Relaxed structures: I4/mmm Pt2Si(101) on Fm-3m CdO(100)

5 cells of Pt2Si(101) on 6 of CdO(100), with [1-3-1] along [011]; the film is strained by −0.7% and −4.8% in the plane and +3.5% along its normal. The learned potential PET-MAD placed the film on the substrate, for up to three pairs of terminations. DFT then relaxed up to 6 Å on each side of the interface, with the rest of the substrate held and the rest of the film rigid, and the same atoms of each slab alone.

The interface (60 Cd, 60 O, 40 Pt and 20 Si atoms), relaxed in r2SCAN+rVV10:
180
Lattice="-6.6548 0 0 -3.3274 -9.9822 0 0 0 50.4" pbc="T T F"
Cd -8.318 -8.32 7.692
Cd -4.99 -8.32 7.692
O -6.655 -6.656 7.684
O -3.328 -6.656 7.684
Cd -8.318 -4.993 7.692
Cd -4.99 -4.993 7.692
O -6.655 -3.329 7.684
O -3.328 -3.329 7.684
Cd -4.99 -1.665 7.692
Cd -1.663 -1.665 7.692
O -3.328 -0.001 7.684
O 0 -0.001 7.684
O -8.322 -8.32 10.028
O -4.995 -8.32 10.028
Cd -6.657 -6.657 10.016
Cd -3.33 -6.657 10.016
O -4.995 -4.993 10.028
O -1.668 -4.993 10.028
Cd -6.657 -3.33 10.016
Cd -3.33 -3.33 10.016
O -4.995 -1.665 10.028
O -1.668 -1.665 10.028
Cd -3.33 -0.002 10.016
Cd -0.003 -0.002 10.016
Cd -8.319 -8.319 12.356
Cd -4.991 -8.319 12.356
O -6.655 -6.655 12.356
O -3.327 -6.655 12.356
Cd -4.991 -4.991 12.356
Cd -1.664 -4.991 12.356
O -6.655 -3.327 12.356
O -3.327 -3.327 12.356
Cd -4.991 -1.664 12.356
Cd -1.664 -1.664 12.356
O -3.327 0 12.356
O 0 0 12.356
O -8.319 -8.319 14.709
O -4.991 -8.319 14.709
Cd -6.655 -6.655 14.709
Cd -3.327 -6.655 14.709
O -4.991 -4.991 14.709
O -1.664 -4.991 14.709
Cd -6.655 -3.327 14.709
Cd -3.327 -3.327 14.709
O -4.991 -1.664 14.709
O -1.664 -1.664 14.709
Cd -3.327 0 14.709
Cd 0 0 14.709
Cd -8.319 -8.319 17.062
Cd -4.991 -8.319 17.062
O -6.655 -6.655 17.062
O -3.327 -6.655 17.062
Cd -4.991 -4.991 17.062
Cd -1.664 -4.991 17.062
O -6.655 -3.327 17.062
O -3.327 -3.327 17.062
Cd -4.991 -1.664 17.062
Cd -1.664 -1.664 17.062
O -3.327 0 17.062
O 0 0 17.062
O -8.319 -8.319 19.415
O -4.991 -8.319 19.415
Cd -6.655 -6.655 19.415
Cd -3.327 -6.655 19.415
O -4.991 -4.991 19.415
O -1.664 -4.991 19.415
Cd -6.655 -3.327 19.415
Cd -3.327 -3.327 19.415
O -4.991 -1.664 19.415
O -1.664 -1.664 19.415
Cd -3.327 0 19.415
Cd 0 0 19.415
Cd -8.319 -8.319 21.767
Cd -4.991 -8.319 21.767
O -6.655 -6.655 21.767
O -3.327 -6.655 21.767
Cd -4.991 -4.991 21.767
Cd -1.664 -4.991 21.767
O -6.655 -3.327 21.767
O -3.327 -3.327 21.767
Cd -4.991 -1.664 21.767
Cd -1.664 -1.664 21.767
O -3.327 0 21.767
O 0 0 21.767
O -8.319 -8.319 24.12
O -4.991 -8.319 24.12
Cd -6.655 -6.655 24.12
Cd -3.327 -6.655 24.12
O -4.991 -4.991 24.12
O -1.664 -4.991 24.12
Cd -6.655 -3.327 24.12
Cd -3.327 -3.327 24.12
O -4.991 -1.664 24.12
O -1.664 -1.664 24.12
Cd -3.327 0 24.12
Cd 0 0 24.12
Cd -8.322 -8.315 26.429
Cd -4.997 -4.991 26.446
Cd -1.669 -4.992 26.408
Cd -1.668 -1.668 26.428
O -6.656 -9.98 26.482
Cd -4.993 -8.322 26.458
O -6.628 -6.664 26.478
O -3.366 -6.663 26.483
O -6.629 -3.321 26.474
O -3.365 -3.321 26.479
Cd -4.993 -1.662 26.455
O -0.003 -0.001 26.481
O -8.331 -8.39 28.714
O -1.693 -4.995 28.657
O -1.678 -1.599 28.714
Cd -6.647 -9.978 28.801
Cd -6.712 -6.651 28.806
Cd -3.284 -6.649 28.812
O -5.048 -4.979 28.827
Cd -6.716 -3.331 28.801
Cd -3.285 -3.334 28.807
Cd -6.645 -0.01 28.799
O -5.002 -8.217 28.903
O -5.007 -1.761 28.886
Pt -4.877 -9.039 31.069
Pt -4.837 -5.025 31.068
Pt -4.869 -0.992 31.077
Pt -8.215 -6.997 31.23
Pt -1.565 -3.02 31.23
Si -7.107 -8.996 31.874
Si -3.806 -7.024 31.909
Si -7.085 -5.004 31.864
Si -3.808 -3.001 31.907
Si -0.451 -1.016 31.876
Pt -9.346 -9.028 32.807
Pt -5.996 -6.995 32.812
Pt -2.706 -5.004 32.831
Pt -5.997 -3.011 32.808
Pt -2.691 -0.979 32.811
Pt -7.11 -4.977 34.447
Pt -7.11 -8.961 34.452
Pt -3.773 -6.987 34.452
Pt -3.774 -2.97 34.452
Pt -0.455 -0.994 34.451
Si -9.338 -8.963 35.314
Si -6.008 -6.954 35.311
Si -2.682 -4.963 35.315
Si -6.009 -2.97 35.311
Si -2.682 -0.963 35.314
Pt -4.914 -8.942 36.178
Pt -8.241 -6.945 36.178
Pt -4.914 -4.949 36.178
Pt -1.586 -2.952 36.178
Pt -4.914 -0.956 36.178
Pt -9.384 -8.84 37.841
Pt -6.057 -6.843 37.841
Pt -2.729 -4.847 37.841
Pt -6.057 -2.851 37.841
Pt -2.729 -0.854 37.841
Si -4.962 -8.833 38.698
Si -8.289 -6.837 38.698
Si -4.962 -4.84 38.698
Si -1.634 -2.844 38.698
Si -4.962 -0.847 38.698
Pt -7.199 -8.821 39.552
Pt -3.871 -6.824 39.552
Pt -7.199 -4.828 39.552
Pt -3.871 -2.831 39.552
Pt -0.544 -0.835 39.552
Pt -4.956 -8.81 41.163
Pt -8.283 -6.814 41.163
Pt -4.956 -4.817 41.163
Pt -1.628 -2.821 41.163
Pt -4.956 -0.825 41.163
Si -7.163 -8.808 42.139
Si -3.836 -6.812 42.139
Si -7.163 -4.816 42.139
Si -3.836 -2.819 42.139
Si -0.508 -0.823 42.139
Pt -9.397 -8.807 42.753
Pt -6.069 -6.81 42.753
Pt -2.742 -4.814 42.753
Pt -6.07 -2.818 42.753
Pt -2.742 -0.821 42.753

The strained slab of I4/mmm Pt2Si(101) alone (40 Pt and 20 Si atoms), relaxed in r2SCAN+rVV10:
60
Lattice="-6.6548 0 0 -3.3274 -9.9822 0 0 0 25.6" pbc="T T F"
Pt -4.917 -9.026 7.021
Pt -8.245 -7.03 7.021
Pt -4.917 -5.033 7.021
Pt -1.59 -3.037 7.021
Pt -4.917 -1.041 7.021
Si -7.149 -9.021 7.66
Si -3.822 -7.025 7.661
Si -7.149 -5.029 7.661
Si -3.822 -3.032 7.661
Si -0.495 -1.036 7.661
Pt -9.361 -9.02 8.607
Pt -6.034 -7.024 8.606
Pt -2.707 -5.027 8.607
Pt -6.034 -3.031 8.607
Pt -2.707 -1.034 8.607
Pt -7.124 -8.996 10.232
Pt -3.797 -7 10.232
Pt -7.124 -5.003 10.232
Pt -3.797 -3.007 10.232
Pt -0.469 -1.01 10.232
Si -9.354 -8.982 11.102
Si -6.026 -6.985 11.102
Si -2.699 -4.989 11.102
Si -6.026 -2.992 11.102
Si -2.699 -0.996 11.102
Pt -4.931 -8.969 11.972
Pt -8.258 -6.972 11.972
Pt -4.931 -4.976 11.972
Pt -1.603 -2.979 11.972
Pt -4.931 -0.983 11.972
Pt -9.401 -8.867 13.634
Pt -6.074 -6.87 13.634
Pt -2.746 -4.874 13.634
Pt -6.074 -2.878 13.634
Pt -2.746 -0.881 13.634
Si -4.979 -8.86 14.491
Si -8.306 -6.864 14.491
Si -4.979 -4.867 14.491
Si -1.651 -2.871 14.491
Si -4.979 -0.874 14.491
Pt -7.215 -8.848 15.345
Pt -3.888 -6.851 15.345
Pt -7.215 -4.855 15.345
Pt -3.888 -2.858 15.345
Pt -0.561 -0.862 15.345
Pt -4.973 -8.837 16.957
Pt -8.3 -6.841 16.957
Pt -4.973 -4.845 16.957
Pt -1.645 -2.848 16.957
Pt -4.973 -0.852 16.957
Si -7.18 -8.835 17.933
Si -3.852 -6.839 17.933
Si -7.18 -4.843 17.933
Si -3.852 -2.846 17.933
Si -0.525 -0.85 17.933
Pt -9.414 -8.834 18.546
Pt -6.086 -6.838 18.546
Pt -2.759 -4.841 18.546
Pt -6.086 -2.845 18.546
Pt -2.759 -0.848 18.546
